Relaxed structures from a DFT study of the gas-phase oxidative addition CuCp + NH3 → CuH(NH2)Cp

They can include metastable forms and fragments. Learned potentials proposed many of the starting structures.

A free molecule (5 C, 1 Cu, 8 H and 1 N atoms, triplet), relaxed in ωB97X-D3(BJ):
15
pbc="F F F"
Cu 0.26 0.311 -0.853
C -0.158 1.379 1.015
H -0.051 2.463 1.041
C -1.342 0.661 0.67
H -2.299 1.104 0.393
C -1.056 -0.73 0.773
H -1.755 -1.542 0.568
C 0.299 -0.874 1.168
H 0.827 -1.817 1.319
C 0.861 0.427 1.311
H 1.884 0.657 1.608
H 0.533 1.607 -1.701
N 0.594 -0.958 -2.154
H 0.53 -1.969 -2.058
H 0.873 -0.718 -3.1

The reactants' complex (5 C, 1 Cu, 8 H and 1 N atoms, singlet), relaxed in ωB97X-D3(BJ):
15
pbc="F F F"
Cu -0.442 0.484 -0.027
C 0.946 -0.73 1.231
H 1.096 -0.593 2.303
C 1.701 -0.107 0.193
H 2.528 0.589 0.332
C 1.215 -0.593 -1.056
H 1.607 -0.335 -2.041
C 0.159 -1.514 -0.791
H -0.398 -2.084 -1.537
C -0.007 -1.599 0.623
H -0.712 -2.245 1.148
N -1.742 1.973 -0.086
H -2.69 1.63 -0.198
H -1.713 2.522 0.767
H -1.548 2.6 -0.861
